Relaxed structures from a DFT study of cyclo[CH(O)CH2CH2CHCHCH2CH2CH] adsorbed on Cu(111)

They can include metastable forms and reference structures, such as a clean host or a free molecule. Learned potentials proposed many of the starting structures, and made any amorphous part.

A slab (C8Cu64H12O), relaxed in rev-vdW-DF2 with the first 32 atoms held:
85
Lattice="10.2041 0 0 -5.102 8.837 0 0 0 25" pbc="T T F"
Cu 1.276 0.736 6
Cu 3.826 0.736 6
Cu 6.378 0.736 6
Cu 8.929 0.736 6
Cu 0 2.946 6
Cu 2.551 2.946 6
Cu 5.102 2.946 6
Cu 7.653 2.946 6
Cu -1.276 5.155 6
Cu 1.275 5.155 6
Cu 3.826 5.155 6
Cu 6.378 5.155 6
Cu -2.551 7.364 6
Cu 0 7.364 6
Cu 2.551 7.364 6
Cu 5.102 7.364 6
Cu 0 0 8.083
Cu 2.551 0 8.083
Cu 5.102 0 8.083
Cu 7.653 0 8.083
Cu -1.276 2.209 8.083
Cu 1.275 2.209 8.083
Cu 3.826 2.209 8.083
Cu 6.378 2.209 8.083
Cu -2.551 4.418 8.083
Cu 0 4.418 8.083
Cu 2.551 4.418 8.083
Cu 5.102 4.418 8.083
Cu -3.827 6.628 8.083
Cu -1.276 6.628 8.083
Cu 1.276 6.628 8.083
Cu 3.826 6.628 8.083
Cu 5.081 1.496 10.136
Cu -1.303 3.694 10.136
Cu 1.246 3.688 10.134
Cu 6.351 3.694 10.136
Cu -2.579 5.908 10.129
Cu -0.025 5.908 10.136
Cu -1.302 8.126 10.12
Cu 1.261 8.115 10.147
Cu -0.034 1.47 10.224
Cu 2.502 1.482 10.164
Cu 7.651 1.479 10.164
Cu 3.801 3.721 10.164
Cu 2.537 5.905 10.15
Cu 5.064 5.918 10.163
Cu -3.867 8.134 10.186
Cu 3.8 8.136 10.173
Cu 3.818 0.762 12.176
Cu 6.326 0.774 12.192
Cu -0.046 3.01 12.183
Cu 2.524 2.981 12.18
Cu 5.076 2.969 12.21
Cu 7.613 2.994 12.189
Cu -1.312 5.187 12.209
Cu 1.214 5.159 12.179
Cu 6.366 5.163 12.176
Cu -2.552 7.377 12.158
Cu -0.054 7.385 12.19
Cu 2.441 7.374 12.171
Cu 5.129 7.423 12.203
Cu 3.787 5.127 12.287
Cu 1.272 0.79 12.363
Cu 8.883 0.812 12.396
O 3.788 6.957 13.604
H 7.29 0.476 14.314
C 8.398 0.426 14.361
H -0.163 2.985 14.426
H -3.846 6.999 14.458
H 2.738 0.093 14.648
H 2.025 2.209 14.626
C 3.606 7.802 14.76
C 1.667 0.197 14.878
C 1.231 1.483 14.859
C -0.041 2.196 15.206
H 8.056 2.31 15.321
H 2.693 7.412 15.26
C -4.024 7.717 15.286
C 8.808 1.502 15.364
C 4.742 7.572 15.763
H 0.167 2.781 16.125
H 4.633 6.532 16.113
H -3.365 7.34 16.092
H 8.73 1.091 16.389
H 4.569 8.206 16.648

A slab (C8Cu64H12O), relaxed in rev-vdW-DF2 with the first 32 atoms held:
85
Lattice="10.2041 0 0 -5.102 8.837 0 0 0 25" pbc="T T F"
Cu 1.276 0.736 6
Cu 3.826 0.736 6
Cu 6.378 0.736 6
Cu 8.929 0.736 6
Cu 0 2.946 6
Cu 2.551 2.946 6
Cu 5.102 2.946 6
Cu 7.653 2.946 6
Cu -1.276 5.155 6
Cu 1.275 5.155 6
Cu 3.826 5.155 6
Cu 6.378 5.155 6
Cu -2.551 7.364 6
Cu 0 7.364 6
Cu 2.551 7.364 6
Cu 5.102 7.364 6
Cu 0 0 8.083
Cu 2.551 0 8.083
Cu 5.102 0 8.083
Cu 7.653 0 8.083
Cu -1.276 2.209 8.083
Cu 1.275 2.209 8.083
Cu 3.826 2.209 8.083
Cu 6.378 2.209 8.083
Cu -2.551 4.418 8.083
Cu 0 4.418 8.083
Cu 2.551 4.418 8.083
Cu 5.102 4.418 8.083
Cu -3.827 6.628 8.083
Cu -1.276 6.628 8.083
Cu 1.276 6.628 8.083
Cu 3.826 6.628 8.083
Cu 5.077 1.49 10.141
Cu 7.629 1.489 10.142
Cu -1.297 3.695 10.146
Cu 6.349 3.708 10.13
Cu -2.575 5.911 10.142
Cu 5.075 5.911 10.139
Cu -1.3 8.106 10.141
Cu 1.248 8.11 10.148
Cu 3.799 8.105 10.14
Cu -0.015 1.483 10.158
Cu 2.514 1.488 10.161
Cu 1.248 3.706 10.169
Cu 3.794 3.697 10.152
Cu -0.004 5.889 10.174
Cu 2.502 5.893 10.184
Cu -3.853 8.142 10.182
Cu 3.828 0.731 12.18
Cu 8.864 0.726 12.182
Cu 6.347 0.753 12.216
Cu -0.142 2.976 12.174
Cu 2.619 3 12.184
Cu 5.1 2.964 12.196
Cu 7.588 2.966 12.193
Cu -1.33 5.191 12.201
Cu 3.828 5.196 12.2
Cu 6.349 5.18 12.21
Cu -2.574 7.379 12.214
Cu -0.03 7.386 12.201
Cu 2.52 7.394 12.2
Cu 5.068 7.378 12.209
Cu 1.239 0.696 12.312
Cu 1.249 5.183 12.409
O 1.241 2.456 13.501
C 1.112 4.761 14.426
C 1.235 3.256 14.721
H 0.086 5.1 14.662
H 2.097 6.665 14.733
H -0.831 2.754 15.047
H 3.138 5.27 15.029
H 2.213 3.075 15.203
C 2.11 5.652 15.175
C 0.121 2.695 15.609
H 0.33 1.623 15.775
C 1.831 5.828 16.695
H -0.472 4.418 16.778
H 0.783 6.154 16.808
C -0.033 3.423 16.958
H 2.457 6.661 17.053
C 2.103 4.612 17.538
H -0.754 2.866 17.576
C 1.279 3.564 17.675
H 3.067 4.584 18.055
H 1.599 2.72 18.295

A slab (C8Cu64H12O), relaxed in rev-vdW-DF2 with the first 32 atoms held:
85
Lattice="10.2041 0 0 -5.102 8.837 0 0 0 25" pbc="T T F"
Cu 1.276 0.736 6
Cu 3.826 0.736 6
Cu 6.378 0.736 6
Cu 8.929 0.736 6
Cu 0 2.946 6
Cu 2.551 2.946 6
Cu 5.102 2.946 6
Cu 7.653 2.946 6
Cu -1.276 5.155 6
Cu 1.275 5.155 6
Cu 3.826 5.155 6
Cu 6.378 5.155 6
Cu -2.551 7.364 6
Cu 0 7.364 6
Cu 2.551 7.364 6
Cu 5.102 7.364 6
Cu 0 0 8.083
Cu 2.551 0 8.083
Cu 5.102 0 8.083
Cu 7.653 0 8.083
Cu -1.276 2.209 8.083
Cu 1.275 2.209 8.083
Cu 3.826 2.209 8.083
Cu 6.378 2.209 8.083
Cu -2.551 4.418 8.083
Cu 0 4.418 8.083
Cu 2.551 4.418 8.083
Cu 5.102 4.418 8.083
Cu -3.827 6.628 8.083
Cu -1.276 6.628 8.083
Cu 1.276 6.628 8.083
Cu 3.826 6.628 8.083
Cu -0.02 1.496 10.135
Cu 1.25 3.693 10.136
Cu 3.8 3.693 10.137
Cu 6.348 3.687 10.134
Cu 2.524 5.907 10.129
Cu 5.078 5.907 10.136
Cu -3.841 8.114 10.146
Cu 3.8 8.124 10.12
Cu 2.55 1.478 10.165
Cu 5.069 1.468 10.225
Cu 7.605 1.48 10.164
Cu -1.3 3.72 10.164
Cu -2.566 5.903 10.15
Cu -0.038 5.916 10.163
Cu -1.302 8.135 10.173
Cu 1.235 8.132 10.185
Cu 1.224 0.773 12.191
Cu 8.921 0.76 12.175
Cu -0.025 2.967 12.21
Cu 2.513 2.992 12.19
Cu 5.059 3.005 12.186
Cu 7.627 2.977 12.18
Cu 1.264 5.161 12.176
Cu 3.791 5.184 12.21
Cu 6.316 5.156 12.179
Cu -2.664 7.374 12.168
Cu 0.026 7.42 12.203
Cu 2.551 7.374 12.158
Cu 5.048 7.383 12.189
Cu -1.316 5.125 12.287
Cu 3.783 0.81 12.399
Cu 6.377 0.782 12.361
O -1.32 6.955 13.599
H 2.204 0.499 14.328
C 3.311 0.427 14.367
H 5.016 2.946 14.429
H 1.223 6.925 14.476
H 7.185 2.117 14.624
H 2.745 8.82 14.65
C -1.506 7.795 14.759
C 6.781 0.115 14.886
C 6.375 1.41 14.861
C 5.12 2.155 15.21
H -2.43 7.414 15.244
H 3.017 2.32 15.325
C 1.059 7.651 15.3
C 3.748 1.494 15.369
C -0.384 7.542 15.772
H 5.343 2.735 16.128
H -0.519 6.505 16.123
H 1.707 7.265 16.111
H 3.661 1.086 16.395
H -0.547 8.182 16.654

A slab (C8Cu64H12O), relaxed in rev-vdW-DF2 with the first 32 atoms held:
85
Lattice="10.2041 0 0 -5.102 8.837 0 0 0 25" pbc="T T F"
Cu 1.276 0.736 6
Cu 3.826 0.736 6
Cu 6.378 0.736 6
Cu 8.929 0.736 6
Cu 0 2.946 6
Cu 2.551 2.946 6
Cu 5.102 2.946 6
Cu 7.653 2.946 6
Cu -1.276 5.155 6
Cu 1.275 5.155 6
Cu 3.826 5.155 6
Cu 6.378 5.155 6
Cu -2.551 7.364 6
Cu 0 7.364 6
Cu 2.551 7.364 6
Cu 5.102 7.364 6
Cu 0 0 8.083
Cu 2.551 0 8.083
Cu 5.102 0 8.083
Cu 7.653 0 8.083
Cu -1.276 2.209 8.083
Cu 1.275 2.209 8.083
Cu 3.826 2.209 8.083
Cu 6.378 2.209 8.083
Cu -2.551 4.418 8.083
Cu 0 4.418 8.083
Cu 2.551 4.418 8.083
Cu 5.102 4.418 8.083
Cu -3.827 6.628 8.083
Cu -1.276 6.628 8.083
Cu 1.276 6.628 8.083
Cu 3.826 6.628 8.083
Cu -0.026 1.485 10.137
Cu 2.525 1.483 10.141
Cu 7.628 1.489 10.135
Cu 3.801 3.696 10.146
Cu 6.352 3.701 10.148
Cu 5.08 5.909 10.142
Cu 3.805 8.12 10.136
Cu 5.071 1.484 10.152
Cu -1.312 3.714 10.168
Cu 1.245 3.704 10.155
Cu -2.569 5.923 10.185
Cu -0.027 5.904 10.161
Cu 2.516 5.906 10.155
Cu -3.832 8.104 10.159
Cu -1.309 8.099 10.178
Cu 1.234 8.117 10.16
Cu 1.235 0.772 12.19
Cu 3.795 0.772 12.199
Cu 6.357 0.776 12.201
Cu 8.895 0.758 12.204
Cu -0.024 2.934 12.191
Cu 7.607 2.947 12.204
Cu 2.53 2.956 12.213
Cu 5.068 2.962 12.22
Cu -1.33 5.102 12.243
Cu 1.295 5.143 12.223
Cu 3.806 5.166 12.212
Cu 6.325 5.159 12.199
Cu 0.035 7.431 12.217
Cu 2.555 7.392 12.187
Cu 5.052 7.383 12.187
Cu -2.64 7.415 12.358
O -0.454 6.169 13.645
C -2.423 7.511 14.379
H -2.209 8.578 14.566
C -1.193 6.685 14.782
H 5.674 7.802 14.763
H 6.181 6.112 14.886
C -3.713 7.147 15.119
H 0.079 8.394 15.097
H -1.531 5.791 15.346
C -0.181 7.463 15.637
H 0.739 6.856 15.686
C -3.606 7.287 16.666
H -2.984 6.464 17.051
H 5.592 7.153 17.095
C -0.633 7.789 17.075
C -3.025 8.609 17.06
H 1.384 0.615 17.151
C -1.711 8.835 17.198
H 3.726 1.02 17.407
H -0.958 6.849 17.556
H 0.253 8.126 17.634

A slab (C8Cu64H12O), relaxed in rev-vdW-DF2 with the first 32 atoms held:
85
Lattice="10.2041 0 0 -5.102 8.837 0 0 0 25" pbc="T T F"
Cu 1.276 0.736 6
Cu 3.826 0.736 6
Cu 6.378 0.736 6
Cu 8.929 0.736 6
Cu 0 2.946 6
Cu 2.551 2.946 6
Cu 5.102 2.946 6
Cu 7.653 2.946 6
Cu -1.276 5.155 6
Cu 1.275 5.155 6
Cu 3.826 5.155 6
Cu 6.378 5.155 6
Cu -2.551 7.364 6
Cu 0 7.364 6
Cu 2.551 7.364 6
Cu 5.102 7.364 6
Cu 0 0 8.083
Cu 2.551 0 8.083
Cu 5.102 0 8.083
Cu 7.653 0 8.083
Cu -1.276 2.209 8.083
Cu 1.275 2.209 8.083
Cu 3.826 2.209 8.083
Cu 6.378 2.209 8.083
Cu -2.551 4.418 8.083
Cu 0 4.418 8.083
Cu 2.551 4.418 8.083
Cu 5.102 4.418 8.083
Cu -3.827 6.628 8.083
Cu -1.276 6.628 8.083
Cu 1.276 6.628 8.083
Cu 3.826 6.628 8.083
Cu -0.031 1.488 10.147
Cu 2.531 1.491 10.138
Cu 1.25 3.702 10.133
Cu -0.033 5.909 10.132
Cu 2.519 5.904 10.133
Cu 5.074 5.899 10.147
Cu -3.853 8.114 10.145
Cu -1.303 8.123 10.149
Cu 3.797 8.117 10.149
Cu 5.089 1.506 10.191
Cu 7.626 1.483 10.159
Cu -1.325 3.694 10.162
Cu 3.818 3.686 10.155
Cu 6.337 3.683 10.196
Cu -2.587 5.903 10.152
Cu 1.236 8.139 10.171
Cu 1.261 0.748 12.213
Cu 3.779 0.743 12.192
Cu 8.963 0.719 12.204
Cu -0.004 2.969 12.184
Cu 2.486 2.963 12.179
Cu 7.672 2.975 12.219
Cu -1.305 5.186 12.195
Cu 1.226 5.177 12.194
Cu 3.769 5.197 12.181
Cu 6.341 5.195 12.217
Cu -2.582 7.385 12.218
Cu -0.046 7.367 12.203
Cu 2.523 7.361 12.18
Cu 5.084 7.376 12.211
Cu 6.348 0.692 12.26
Cu 4.982 3.039 12.377
O 7.19 1.74 13.721
H 4.642 1.497 14.244
H 3.195 4.855 14.27
C 4.988 2.55 14.362
H 7.445 4.229 14.375
C 6.453 2.366 14.784
H 4.414 6.718 15.105
H 3.028 2.67 15.191
C 3.996 3.181 15.342
C 7.281 3.565 15.251
C 3.677 4.678 15.266
C 4.736 5.72 15.431
H 8.273 3.162 15.516
H 6.444 1.639 15.63
C 5.982 5.628 15.916
H -3.628 6.548 15.914
H 2.857 4.897 15.978
H 4.298 2.924 16.376
C 6.707 4.404 16.409
H 6.065 3.78 17.049
H -2.665 4.733 17.048
